Relaxed surfaces of Y5N4 (P-3m1)

Miller indices refer to the conventional cell with roughly a = 3.5 Å, c = 14.4 Å. A slab's termination, or an adsorbate's site, needn't be the most stable one. Unless it was free, the lattice is the bulk crystal's, which may come from another functional.

A (0001) slab (4 N and 5 Y atoms, net moment 2.3 μB), relaxed in r2SCAN:
9
Lattice="3.4804 0 0 -1.7402 3.0141 0 0 0 26.4083" pbc="T T F"
Y 1.74 1.005 7.678
N 0 0 8.896
Y 0 2.009 10.443
N 1.74 1.005 11.774
Y 0 0 13.204
N 0 2.009 14.634
Y 1.74 1.005 15.965
N 0 0 17.513
Y 0 2.009 18.731

A (01-14) slab (20 N and 25 Y atoms, net moment 4 μB), relaxed in r2SCAN:
45
Lattice="3.4804 0 0 0 18.7785 0 0 0 25.5131" pbc="T T F"
Y 1.74 4.681 7.598
N 0 3.21 7.772
Y 1.74 1.376 7.995
N 0 18.539 8.16
Y 1.74 16.84 8.33
N 0 15.108 8.481
Y 1.74 10.174 8.6
Y 1.74 13.517 8.574
N 0 11.649 8.666
Y 0 6.797 9.831
N 1.74 5.18 9.87
Y 0 3.376 10.187
N 1.74 1.704 10.293
Y 0 18.752 10.542
N 1.74 17.033 10.662
N 1.74 13.581 10.926
Y 0 15.348 10.851
Y 0 11.927 11.037
Y 1.74 8.793 12.115
N 0 7.126 12.182
Y 1.74 5.361 12.413
N 0 3.667 12.562
Y 1.74 1.935 12.757
N 0 0.203 12.951
Y 1.74 17.288 13.1
N 0 15.523 13.331
Y 1.74 13.856 13.398
Y 0 10.722 14.476
N 1.74 9.068 14.587
Y 0 7.301 14.662
N 1.74 5.615 14.851
Y 0 3.897 14.971
N 1.74 2.167 15.22
Y 0 0.494 15.326
N 1.74 17.468 15.644
Y 0 15.852 15.682
N 0 11 16.848
Y 1.74 9.132 16.939
Y 1.74 12.475 16.913
N 0 7.541 17.032
Y 1.74 5.809 17.183
N 0 4.11 17.353
Y 1.74 2.494 17.518
N 0 0.661 17.741
Y 1.74 17.968 17.916

A (02-27) slab (36 N and 45 Y atoms, net moment 8.8 μB), relaxed in r2SCAN:
81
Lattice="3.4804 0 0 -1.7402 35.6967 0 0 0 25.2307" pbc="T T F"
Y 1.74 4.858 7.644
N 0 3.38 7.723
Y 1.74 1.535 7.827
Y 0 27.243 7.793
Y 0 33.903 7.948
N 1.74 35.609 7.888
N 1.74 28.718 7.965
Y 0 30.572 7.98
N 1.74 32.168 7.99
Y 1.74 23.612 8.78
N 0 22.111 8.919
Y 1.74 10.278 9.024
Y 1.74 20.284 9.001
Y 1.74 16.938 9.14
N 0 18.651 9.085
N 0 11.748 9.181
Y 1.74 13.608 9.202
N 0 15.207 9.201
N 1.74 5.21 9.943
Y 0 6.824 10.011
N 1.74 1.713 10.142
Y 0 3.387 10.144
Y 1.74 28.825 10.33
N 0 30.481 10.335
N 0 33.945 10.29
Y 1.74 35.667 10.278
Y 1.74 32.252 10.368
N 1.74 23.927 11.149
Y 0 25.582 11.16
N 1.74 20.451 11.323
Y 0 22.151 11.304
N 1.74 16.995 11.479
Y 0 18.718 11.451
Y 0 11.88 11.57
N 1.74 13.538 11.556
Y 0 15.292 11.58
N 0 6.998 12.378
Y 1.74 8.665 12.423
N 0 3.522 12.533
Y 1.74 5.221 12.494
Y 1.74 1.782 12.615
N 0 0.041 12.698
Y 0 34.039 12.737
Y 0 30.594 12.808
N 1.74 32.262 12.853
Y 1.74 23.967 13.651
N 0 25.722 13.674
Y 1.74 27.38 13.661
Y 1.74 20.542 13.78
N 0 22.265 13.751
Y 1.74 17.109 13.927
N 0 18.809 13.908
Y 1.74 13.678 14.07
N 0 15.333 14.081
N 1.74 5.315 14.941
Y 0 7.008 14.862
N 1.74 8.779 14.896
Y 0 10.435 14.901
Y 0 3.593 14.953
Y 0 0.176 15.087
N 1.74 1.85 15.089
Y 1.74 32.436 15.22
N 0 34.05 15.287
N 1.74 24.052 16.03
Y 0 25.652 16.028
N 1.74 27.512 16.05
N 1.74 20.609 16.146
Y 0 22.322 16.091
Y 0 18.975 16.23
Y 0 28.982 16.206
N 1.74 17.149 16.311
Y 0 15.648 16.45
N 0 7.091 17.241
N 0 3.651 17.342
Y 1.74 5.357 17.283
Y 1.74 8.688 17.251
N 0 10.542 17.265
Y 1.74 2.028 17.404
Y 1.74 12.017 17.438
N 0 0.183 17.508
Y 0 34.402 17.586

A (01-13) slab (16 N and 20 Y atoms, net moment 4.8 μB), relaxed in r2SCAN:
36
Lattice="3.4804 0 0 -1.7402 17.0011 0 0 0 23.8557" pbc="T T F"
Y 0 8.742 7.682
N 1.74 10.201 7.957
Y 0 12.043 8.094
N 1.74 13.642 8.209
N 0 0.084 8.336
Y 0 15.369 8.268
Y 1.74 1.716 8.369
N 0 3.549 8.419
Y 1.74 5.052 8.391
Y 1.74 10.149 10.329
N 0 11.802 10.442
Y 1.74 13.555 10.583
N 0 15.259 10.606
N 1.74 1.716 10.698
Y 1.74 16.978 10.7
Y 0 3.409 10.801
N 1.74 5.196 10.777
Y 0 6.842 10.909
Y 0 11.763 12.946
N 1.74 13.408 13.079
Y 0 15.195 13.054
Y 1.74 1.626 13.155
N 0 3.346 13.25
N 1.74 16.889 13.158
Y 1.74 5.05 13.273
N 0 6.802 13.414
Y 1.74 8.456 13.526
N 0 15.055 15.437
N 1.74 1.52 15.519
Y 1.74 13.552 15.465
Y 1.74 16.888 15.487
Y 0 3.235 15.588
N 1.74 4.962 15.647
Y 0 6.561 15.762
N 1.74 8.403 15.899
Y 0 9.862 16.174
